Relaxed structures: I-4 ZnGa2Te4(100) on P63cm YInO3(10-10)

1 cell of ZnGa2Te4(100) on 1 of YInO3(10-10), with [010] along [1-210]; the film is strained by +5.0% and +3.7% in the plane and −4.0% along its normal. The learned potential PET-MAD placed the film on the substrate, for up to three pairs of terminations. DFT then relaxed up to 6 Å on each side of the interface, with the rest of the substrate held and the rest of the film rigid, and the same atoms of each slab alone.

The interface (16 Ga, 24 In, 72 O, 32 Te, 24 Y and 8 Zn atoms), relaxed in r2SCAN+rVV10:
176
Lattice="6.2753 0 0 0 12.2627 0 0 0 60.48" pbc="T T F"
O 6.052 2.427 7.699
O 1.762 4.937 7.679
O 0.228 8.56 7.695
O 4.513 11.066 7.677
O 2.142 0.913 7.84
In 1.819 2.919 7.846
O 4.137 7.045 7.839
In 4.459 9.051 7.845
Y 6.236 0.172 7.948
Y 0.041 6.306 7.949
O 5.317 5.012 9.397
O 0.959 11.144 9.397
In 5.152 2.899 9.503
O 3.095 3.286 9.546
Y 3.147 5.759 9.473
In 1.123 9.031 9.503
O 3.182 9.418 9.546
Y 3.128 11.89 9.474
O 5.113 0.788 9.743
O 1.164 6.92 9.745
O 2.005 0.805 11.192
O 4.271 6.937 11.191
O 6.238 3.218 11.324
O 0.038 9.351 11.324
In 2.071 2.882 11.363
Y 6.274 5.733 11.393
In 4.205 9.013 11.362
Y 0.001 11.864 11.393
O 2.175 4.975 11.511
O 4.102 11.105 11.512
Y 3.138 0.061 13.165
O 5.413 0.8 13.165
O 3.138 2.484 13.165
In 5.23 2.879 13.165
O 5.056 4.981 13.165
Y 3.138 6.193 13.165
O 0.862 6.931 13.165
O 3.138 8.615 13.165
In 1.046 9.011 13.165
O 1.22 11.112 13.165
O 2.179 4.981 14.826
O 4.097 11.112 14.826
In 2.092 2.879 14.977
O 0 3.226 14.977
Y 0 5.758 14.977
In 4.184 9.011 14.977
O 0 9.357 14.977
Y 0 11.889 14.977
O 2 0.8 15.136
O 4.275 6.931 15.136
O 5.138 0.8 16.63
O 1.138 6.931 16.63
In 5.229 2.879 16.788
O 3.138 3.226 16.788
Y 3.138 5.758 16.788
In 1.046 9.011 16.788
O 3.138 9.357 16.788
Y 3.138 11.889 16.788
O 5.316 4.981 16.939
O 0.959 11.112 16.939
Y 0 0.061 18.6
O 2.275 0.8 18.6
O 0 2.484 18.6
In 2.092 2.879 18.6
O 1.918 4.981 18.6
Y 0 6.193 18.6
O 4 6.931 18.6
O 0 8.615 18.6
In 4.183 9.011 18.6
O 4.357 11.112 18.6
O 5.316 4.981 20.261
O 0.959 11.112 20.261
In 5.229 2.879 20.412
O 3.138 3.226 20.411
Y 3.138 5.758 20.411
In 1.046 9.011 20.412
O 3.138 9.357 20.411
Y 3.138 11.889 20.411
O 5.138 0.8 20.57
O 1.138 6.931 20.57
O 2 0.8 22.064
O 4.275 6.931 22.064
In 2.092 2.879 22.223
O 0 3.226 22.223
Y 0 5.758 22.223
In 4.184 9.011 22.223
O 0 9.357 22.223
Y 0 11.889 22.223
O 2.179 4.981 22.374
O 4.097 11.112 22.374
Y 3.135 0.075 23.999
O 5.41 0.811 24.014
In 5.22 2.887 24.037
O 5.064 4.984 24.046
Y 3.141 6.203 23.993
O 0.866 6.934 24.028
O 3.161 8.611 24.048
In 1.058 9.01 24.027
O 1.21 11.111 24.043
O 3.114 2.487 24.058
O 2.171 4.979 25.634
O 4.115 11.1 25.628
O 6.274 3.21 25.84
O 0.01 9.306 25.834
In 2.066 2.85 25.895
Y 0.013 5.748 25.906
In 4.215 8.978 25.875
Y 6.25 11.906 25.867
O 1.988 0.754 25.986
O 4.282 6.88 25.995
O 4.939 0.88 27.376
Y 3.162 5.667 27.446
O 1.315 6.954 27.495
Y 3.107 11.79 27.466
In 5.084 2.883 27.609
In 1.202 8.97 27.573
O 3.232 9.429 27.64
O 3.01 3.372 27.679
O 5.259 4.917 27.783
O 0.977 11.027 27.772
Te 1.63 1.661 29.492
Te 5.241 10.497 29.622
Ga 0.344 12.254 30.96
Zn 3.011 2.536 31.438
Ga 3.745 9.645 31.511
Te 1.733 4.62 32.423
Te 4.905 7.453 32.385
Te 4.96 1.34 32.654
Te 1.77 10.74 32.731
Ga 0.206 3.032 33.967
Ga 3.34 6.036 33.996
Zn 0.177 9.016 33.973
Te 1.822 1.387 35.313
Te 4.853 10.72 35.318
Te 4.99 4.59 35.5
Te 1.74 7.52 35.511
Zn 3.354 2.966 36.842
Ga 3.352 9.139 36.841
Ga 0.21 12.179 36.844
Te 1.715 4.589 38.187
Te 4.96 7.518 38.181
Te 4.878 1.388 38.379
Te 1.852 10.721 38.368
Ga 0.215 3.008 39.709
Ga 3.348 6.048 39.712
Zn 0.216 9.098 39.71
Te 1.822 1.387 41.049
Te 4.853 10.72 41.055
Te 4.99 4.59 41.236
Te 1.74 7.52 41.247
Zn 3.354 2.966 42.578
Ga 3.352 9.139 42.577
Ga 0.21 12.179 42.58
Te 1.715 4.589 43.923
Te 4.96 7.518 43.917
Te 4.878 1.388 44.115
Te 1.852 10.721 44.104
Ga 0.215 3.008 45.445
Ga 3.348 6.048 45.449
Zn 0.216 9.098 45.446
Te 1.822 1.387 46.785
Te 4.853 10.72 46.791
Te 4.99 4.59 46.972
Te 1.74 7.52 46.983
Zn 3.381 2.899 48.3
Ga 3.354 9.164 48.315
Ga 0.229 12.158 48.32
Te 1.841 4.615 49.602
Te 4.871 7.466 49.621
Te 4.918 1.368 49.909
Te 1.829 10.7 49.885
Ga 6.122 3.512 50.794
Zn 0.609 8.559 50.846
Ga 3.305 6.118 51.36
Te 4.884 4.555 52.733
Te 1.808 7.552 52.827

The strained slab of I-4 ZnGa2Te4(100) alone (16 Ga, 32 Te and 8 Zn atoms), relaxed in r2SCAN+rVV10:
56
Lattice="6.2753 0 0 0 12.2627 0 0 0 38.4" pbc="T T F"
Te 1.75 1.421 7.522
Te 4.997 10.628 7.632
Ga 0.279 12.224 8.978
Zn 2.992 2.385 9.492
Ga 3.735 9.631 9.566
Te 4.924 7.463 10.437
Te 1.771 4.545 10.461
Te 5.003 1.306 10.736
Te 1.738 10.711 10.739
Ga 0.24 3.009 12.026
Ga 3.354 5.997 12.035
Zn 0.203 8.992 12.04
Te 1.845 1.356 13.368
Te 4.875 10.689 13.373
Te 5.012 4.559 13.555
Te 1.763 7.489 13.566
Zn 3.377 2.935 14.897
Ga 3.375 9.108 14.896
Ga 0.233 12.148 14.899
Te 1.738 4.558 16.241
Te 4.982 7.487 16.236
Te 4.9 1.357 16.434
Te 1.875 10.69 16.423
Ga 0.237 2.977 17.764
Ga 3.37 6.017 17.767
Zn 0.239 9.066 17.765
Te 1.845 1.356 19.104
Te 4.875 10.689 19.11
Te 5.012 4.559 19.291
Te 1.763 7.489 19.302
Zn 3.377 2.935 20.633
Ga 3.375 9.108 20.632
Ga 0.233 12.148 20.635
Te 1.738 4.558 21.978
Te 4.982 7.487 21.972
Te 4.9 1.357 22.17
Te 1.875 10.69 22.159
Ga 0.237 2.977 23.5
Ga 3.37 6.017 23.503
Zn 0.239 9.066 23.501
Te 1.845 1.356 24.84
Te 4.875 10.689 24.846
Te 5.012 4.559 25.027
Te 1.763 7.489 25.038
Zn 3.404 2.868 26.355
Ga 3.377 9.133 26.37
Ga 0.252 12.127 26.375
Te 1.864 4.584 27.657
Te 4.894 7.435 27.676
Te 1.852 10.669 27.94
Te 4.94 1.337 27.964
Ga 6.144 3.481 28.849
Zn 0.631 8.528 28.901
Ga 3.327 6.087 29.415
Te 4.906 4.524 30.788
Te 1.831 7.521 30.882

The interface (16 Ga, 24 In, 72 O, 32 Te, 24 Y and 8 Zn atoms), relaxed in r2SCAN+rVV10:
176
Lattice="6.2753 0 0 0 12.2627 0 0 0 60.48" pbc="T T F"
O 1.78 0.902 7.704
O 4.501 7.035 7.702
O 6.059 3.372 7.758
O 0.222 9.507 7.758
In 1.829 2.915 7.913
O 2.108 4.929 7.929
In 4.45 9.046 7.911
O 4.168 11.06 7.927
Y 6.204 5.663 8.001
Y 0.073 11.796 8.001
Y 3.153 0.065 9.543
Y 3.123 6.197 9.543
O 5.403 0.773 9.588
O 3.108 2.478 9.615
In 5.172 2.873 9.567
O 0.874 6.904 9.586
O 3.17 8.61 9.612
In 1.104 9.005 9.566
O 5.02 5.004 9.692
O 1.257 11.135 9.692
O 2.168 4.977 11.26
O 4.108 11.108 11.261
In 2.075 2.879 11.431
O 6.245 3.198 11.395
In 4.2 9.011 11.429
O 0.031 9.33 11.395
Y 6.27 5.757 11.465
Y 0.006 11.888 11.465
O 2.009 0.809 11.593
O 4.267 6.94 11.592
O 5.138 0.8 13.073
O 1.138 6.931 13.073
In 5.229 2.879 13.232
O 3.138 3.226 13.232
Y 3.138 5.758 13.232
In 1.046 9.011 13.232
O 3.138 9.357 13.232
Y 3.138 11.889 13.232
O 5.316 4.981 13.383
O 0.959 11.112 13.383
Y 0 0.061 15.044
O 2.275 0.8 15.044
O 0 2.484 15.044
In 2.092 2.879 15.044
O 1.918 4.981 15.044
Y 0 6.193 15.044
O 4 6.931 15.044
O 0 8.615 15.044
In 4.183 9.011 15.044
O 4.357 11.112 15.044
O 5.316 4.981 16.705
O 0.959 11.112 16.705
In 5.229 2.879 16.855
O 3.138 3.226 16.855
Y 3.138 5.758 16.855
In 1.046 9.011 16.855
O 3.138 9.357 16.855
Y 3.138 11.889 16.855
O 5.138 0.8 17.014
O 1.138 6.931 17.014
O 2 0.8 18.508
O 4.275 6.931 18.508
In 2.092 2.879 18.667
O 0 3.226 18.667
Y 0 5.758 18.667
In 4.184 9.011 18.667
O 0 9.357 18.667
Y 0 11.889 18.667
O 2.179 4.981 18.818
O 4.097 11.112 18.818
Y 3.138 0.061 20.478
O 5.413 0.8 20.478
O 3.138 2.484 20.478
In 5.23 2.879 20.478
O 5.056 4.981 20.478
Y 3.138 6.193 20.478
O 0.862 6.931 20.478
O 3.138 8.615 20.478
In 1.046 9.011 20.478
O 1.22 11.112 20.478
O 2.179 4.981 22.139
O 4.097 11.112 22.139
In 2.092 2.879 22.29
O 0 3.226 22.29
Y 0 5.758 22.29
In 4.184 9.011 22.29
O 0 9.357 22.29
Y 0 11.889 22.29
O 2 0.8 22.449
O 4.275 6.931 22.449
O 5.141 0.81 23.931
O 1.135 6.936 23.932
In 5.225 2.885 24.098
O 3.121 3.208 24.119
Y 3.138 5.762 24.055
In 1.048 9.008 24.105
O 3.152 9.328 24.114
Y 3.137 11.888 24.059
O 5.312 4.984 24.258
O 0.964 11.107 24.253
O 1.901 4.998 25.836
O 4.386 11.116 25.831
Y 6.266 0.084 25.944
O 2.257 0.775 25.905
O 0.007 2.51 25.898
O 4.015 6.897 25.919
O 0.007 8.594 25.919
In 4.21 8.998 25.939
In 2.078 2.873 25.954
Y 6.274 6.186 25.976
Y 3.087 5.694 27.517
Y 3.168 11.81 27.527
In 5.076 2.937 27.646
O 5.271 4.963 27.606
O 0.976 11.072 27.575
O 4.92 0.922 27.718
In 1.205 9.02 27.66
O 3.241 9.457 27.716
O 3.008 3.402 27.756
O 1.351 7.001 27.821
Te 1.657 1.64 29.537
Te 5.291 10.459 29.634
Ga 0.408 12.193 30.983
Zn 3.122 2.425 31.454
Ga 3.857 9.539 31.529
Te 1.855 4.529 32.436
Te 5.024 7.363 32.4
Te 5.049 1.243 32.711
Te 1.881 10.658 32.722
Ga 0.322 2.949 33.976
Ga 3.453 5.948 34.009
Zn 0.3 8.938 33.98
Te 1.94 1.303 35.321
Te 4.971 10.636 35.327
Te 5.107 4.506 35.508
Te 1.858 7.436 35.519
Ga 3.47 9.055 36.849
Zn 3.472 2.882 36.85
Ga 0.328 12.095 36.852
Te 1.833 4.505 38.195
Te 5.077 7.434 38.189
Te 4.995 1.304 38.387
Te 1.97 10.637 38.376
Ga 0.332 2.924 39.717
Ga 3.465 5.964 39.72
Zn 0.334 9.013 39.718
Te 1.94 1.303 41.057
Te 4.971 10.636 41.063
Te 5.107 4.506 41.244
Te 1.858 7.436 41.255
Zn 3.472 2.882 42.586
Ga 3.47 9.055 42.585
Ga 0.328 12.095 42.588
Te 1.833 4.505 43.931
Te 5.077 7.434 43.926
Te 4.995 1.304 44.123
Te 1.97 10.637 44.112
Ga 0.332 2.924 45.453
Ga 3.465 5.964 45.457
Zn 0.334 9.013 45.455
Te 1.94 1.303 46.794
Te 4.971 10.636 46.799
Te 5.107 4.506 46.98
Te 1.858 7.436 46.991
Zn 3.499 2.815 48.308
Ga 3.472 9.08 48.323
Ga 0.347 12.074 48.328
Te 1.959 4.531 49.61
Te 4.989 7.382 49.629
Te 5.035 1.284 49.917
Te 1.947 10.616 49.893
Ga 6.24 3.428 50.802
Zn 0.726 8.475 50.855
Ga 3.422 6.034 51.368
Te 5.002 4.471 52.741
Te 1.926 7.468 52.835

The interface (16 Ga, 24 In, 72 O, 32 Te, 24 Y and 8 Zn atoms), relaxed in r2SCAN+rVV10:
176
Lattice="6.2753 0 0 0 12.2627 0 0 0 60.48" pbc="T T F"
O 5.228 4.878 7.625
O 1.048 11.01 7.624
O 2.921 3.334 7.698
O 3.358 9.468 7.695
In 4.972 2.863 7.844
In 1.307 8.996 7.844
O 4.954 0.848 7.886
Y 3.131 5.629 7.939
O 1.327 6.981 7.884
Y 3.145 11.763 7.94
O 2.01 0.744 9.38
O 4.266 6.876 9.378
In 2.024 2.843 9.498
Y 6.27 5.746 9.486
In 4.252 8.974 9.496
Y 0.005 11.876 9.487
O 6.24 3.187 9.559
O 0.037 9.319 9.56
O 2.148 4.976 9.761
O 4.128 11.107 9.761
O 3.102 2.491 11.327
O 5.061 4.984 11.341
O 3.176 8.622 11.326
O 1.215 11.115 11.342
Y 3.141 0.08 11.393
O 5.41 0.811 11.362
In 5.206 2.884 11.371
Y 3.135 6.211 11.393
O 0.866 6.943 11.361
In 1.071 9.016 11.371
O 2.179 4.981 13.016
O 4.097 11.112 13.016
In 2.092 2.879 13.167
O 0 3.226 13.167
Y 0 5.758 13.167
In 4.184 9.011 13.167
O 0 9.357 13.167
Y 0 11.889 13.167
O 2 0.8 13.326
O 4.275 6.931 13.326
O 5.138 0.8 14.819
O 1.138 6.931 14.819
In 5.229 2.879 14.978
O 3.138 3.226 14.978
Y 3.138 5.758 14.978
In 1.046 9.011 14.978
O 3.138 9.357 14.978
Y 3.138 11.889 14.978
O 5.316 4.981 15.129
O 0.959 11.112 15.129
Y 0 0.061 16.79
O 2.275 0.8 16.79
O 0 2.484 16.79
In 2.092 2.879 16.79
O 1.918 4.981 16.79
Y 0 6.193 16.79
O 4 6.931 16.79
O 0 8.615 16.79
In 4.183 9.011 16.79
O 4.357 11.112 16.79
O 5.316 4.981 18.451
O 0.959 11.112 18.451
In 5.229 2.879 18.601
O 3.138 3.226 18.601
Y 3.138 5.758 18.601
In 1.046 9.011 18.601
O 3.138 9.357 18.601
Y 3.138 11.889 18.601
O 5.138 0.8 18.76
O 1.138 6.931 18.76
O 2 0.8 20.254
O 4.275 6.931 20.254
In 2.092 2.879 20.413
O 0 3.226 20.413
Y 0 5.758 20.413
In 4.184 9.011 20.413
O 0 9.357 20.413
Y 0 11.889 20.413
O 2.179 4.981 20.563
O 4.097 11.112 20.563
Y 3.138 0.061 22.224
O 5.413 0.8 22.224
O 3.138 2.484 22.224
In 5.23 2.879 22.224
O 5.056 4.981 22.224
Y 3.138 6.193 22.224
O 0.862 6.931 22.224
O 3.138 8.615 22.224
In 1.046 9.011 22.224
O 1.22 11.112 22.224
O 2.171 4.972 23.873
O 4.1 11.111 23.881
In 2.079 2.876 24.035
Y 6.272 5.747 24.001
In 4.191 9.017 24.042
Y 0.001 11.874 23.995
O 6.25 3.22 24.059
O 0.021 9.362 24.051
O 2.005 0.799 24.194
O 4.267 6.94 24.191
O 5.127 0.791 25.649
O 1.155 6.931 25.641
O 3.125 3.25 25.838
In 5.192 2.9 25.888
Y 3.123 5.742 25.886
In 1.088 9.031 25.87
O 3.155 9.427 25.855
Y 3.135 11.9 25.915
O 5.303 5.013 25.972
O 0.961 11.148 25.981
Y 6.251 0.149 27.441
Y 6.273 6.287 27.46
O 4.066 7.031 27.55
O 2.161 0.882 27.565
In 1.921 2.901 27.588
O 1.763 4.919 27.608
O 0.104 8.593 27.64
In 4.35 9.073 27.596
O 6.131 2.408 27.686
O 4.502 11.097 27.708
Te 4.803 4.206 29.528
Te 2.14 7.62 29.621
Ga 3.543 5.9 30.981
Zn 6.241 3.394 31.457
Ga 0.716 8.537 31.531
Te 4.976 1.292 32.443
Te 1.875 10.719 32.408
Te 1.909 4.571 32.699
Te 5.003 7.432 32.721
Ga 3.444 2.87 33.988
Zn 3.421 9.146 33.992
Ga 0.299 12.134 34.017
Te 5.058 4.519 35.332
Te 1.813 7.449 35.337
Te 1.95 1.317 35.519
Te 4.976 10.649 35.53
Zn 0.314 2.94 36.861
Ga 3.446 5.99 36.863
Ga 0.313 9.03 36.86
Te 4.951 1.318 38.206
Te 1.92 10.651 38.2
Te 1.838 4.518 38.398
Te 5.088 7.448 38.387
Ga 3.45 2.899 39.728
Zn 3.452 9.072 39.729
Ga 0.308 12.121 39.731
Te 5.058 4.519 41.068
Te 1.813 7.449 41.074
Te 1.95 1.317 41.255
Te 4.976 10.649 41.266
Zn 0.314 2.94 42.597
Ga 3.446 5.99 42.599
Ga 0.313 9.03 42.596
Te 4.951 1.318 43.942
Te 1.92 10.651 43.936
Te 1.838 4.518 44.134
Te 5.088 7.448 44.123
Ga 3.45 2.899 45.464
Zn 3.452 9.072 45.465
Ga 0.308 12.121 45.468
Te 5.058 4.519 46.804
Te 1.813 7.449 46.81
Te 1.95 1.317 46.991
Te 4.976 10.649 47.002
Zn 0.341 3.007 48.319
Ga 3.465 6.011 48.339
Ga 0.315 9.005 48.334
Te 5.077 1.292 49.621
Te 1.831 10.703 49.64
Te 1.878 4.538 49.928
Te 5.065 7.469 49.904
Ga 3.082 2.394 50.813
Zn 3.844 9.611 50.865
Ga 0.265 12.051 51.379
Te 1.844 1.352 52.752
Te 5.044 10.617 52.846
